Relaxed structures: La4Zn3Bi8

One point defect at a time was put into La4Zn3Bi8: La-on-Zn antisite (site 1 of 2); La interstitial. The perfect cell has 30 atoms. Its lattice was held, and the atoms relaxed.

A neutral La-on-Zn antisite (site 1 of 2) in La4Zn3Bi8 (Fmm2), 30-atom cell, relaxed in PBEsol:
{"group": "Amm2", "cell": {"a": 9.19, "b": 9.19, "c": 20.045}, "sites": [["Bi", "2a", 0, 0, 0.251], ["Bi", "2a", 0, 0, 0.7471], ["Bi", "2b", 0.5, 0, 0.2502], ["Bi", "2b", 0.5, 0, 0.7511], ["Bi", "4c", 0.2309, 0, 0.4086], ["Bi", "4c", 0.255, 0, 0.9221], ["Bi", "4d", 0, 0.2449, 0.5783], ["Bi", "4e", 0.5, 0.2311, 0.0921], ["Bi", "8f", 0.2492, 0.2483, 0.2501], ["La", "2b", 0.5, 0, 0.5], ["La", "4c", 0.24, 0, 0.1238], ["La", "4c", 0.244, 0, 0.6243], ["La", "4d", 0, 0.2405, 0.8756], ["La", "4e", 0.5, 0.2442, 0.8749], ["Zn", "2a", 0, 0, 0], ["Zn", "8f", 0.2562, 0.2445, 0.5002]]}

A neutral La-on-Zn antisite (site 1 of 2) in La4Zn3Bi8 (Fmm2), 30-atom cell, relaxed in r2SCAN:
{"group": "Amm2", "cell": {"a": 9.219, "b": 9.219, "c": 20.96}, "sites": [["Bi", "2a", 0, 0, 0.2507], ["Bi", "2a", 0, 0, 0.7469], ["Bi", "2b", 0.5, 0, 0.2501], ["Bi", "2b", 0.5, 0, 0.7501], ["Bi", "4c", 0.2293, 0, 0.4153], ["Bi", "4c", 0.252, 0, 0.9226], ["Bi", "4d", 0, 0.2487, 0.5777], ["Bi", "4e", 0.5, 0.2294, 0.085], ["Bi", "8f", 0.2497, 0.2489, 0.2505], ["La", "2b", 0.5, 0, 0.5002], ["La", "4c", 0.2419, 0, 0.1295], ["La", "4c", 0.2426, 0, 0.6292], ["La", "4d", 0, 0.2419, 0.8702], ["La", "4e", 0.5, 0.2436, 0.8701], ["Zn", "2a", 0, 0, 0.9999], ["Zn", "8f", 0.251, 0.25, 0.0003]]}

A neutral La interstitial in La4Zn3Bi8 (Fmm2), 30-atom cell, relaxed in PBEsol:
{"group": "Amm2", "cell": {"a": 9.19, "b": 9.19, "c": 20.045}, "sites": [["Bi", "2a", 0, 0, 0.2504], ["Bi", "2a", 0, 0, 0.7495], ["Bi", "2b", 0.5, 0, 0.2492], ["Bi", "2b", 0.5, 0, 0.7502], ["Bi", "4c", 0.2428, 0, 0.8969], ["Bi", "4c", 0.2504, 0, 0.4237], ["Bi", "4d", 0, 0.2489, 0.575], ["Bi", "4e", 0.5, 0.2395, 0.605], ["Bi", "8f", 0.2471, 0.2495, 0.7495], ["La", "2b", 0.5, 0, 0.0038], ["La", "4c", 0.2387, 0, 0.1253], ["La", "4c", 0.2421, 0, 0.6207], ["La", "4d", 0, 0.2448, 0.3787], ["La", "4e", 0.5, 0.2419, 0.3738], ["Zn", "2a", 0, 0, 0.9923], ["Zn", "2b", 0.5, 0, 0.5073], ["Zn", "8f", 0.2627, 0.2401, 0.0002]]}

A neutral La interstitial in La4Zn3Bi8 (Fmm2), 30-atom cell, relaxed in r2SCAN:
{"group": "Amm2", "cell": {"a": 9.219, "b": 9.219, "c": 20.96}, "sites": [["Bi", "2a", 0, 0, 0.2509], ["Bi", "2a", 0, 0, 0.7493], ["Bi", "2b", 0.5, 0, 0.2487], ["Bi", "2b", 0.5, 0, 0.7503], ["Bi", "4c", 0.2419, 0, 0.9002], ["Bi", "4c", 0.2528, 0, 0.4273], ["Bi", "4d", 0, 0.2483, 0.0723], ["Bi", "4e", 0.5, 0.2387, 0.6004], ["Bi", "8f", 0.2472, 0.2494, 0.7496], ["La", "2b", 0.5, 0, 0.0038], ["La", "4c", 0.2369, 0, 0.1297], ["La", "4c", 0.2433, 0, 0.6253], ["La", "4d", 0, 0.246, 0.3746], ["La", "4e", 0.5, 0.2416, 0.3699], ["Zn", "2a", 0, 0, 0.9918], ["Zn", "2b", 0.5, 0, 0.5081], ["Zn", "8f", 0.2611, 0.2407, 0.9998]]}
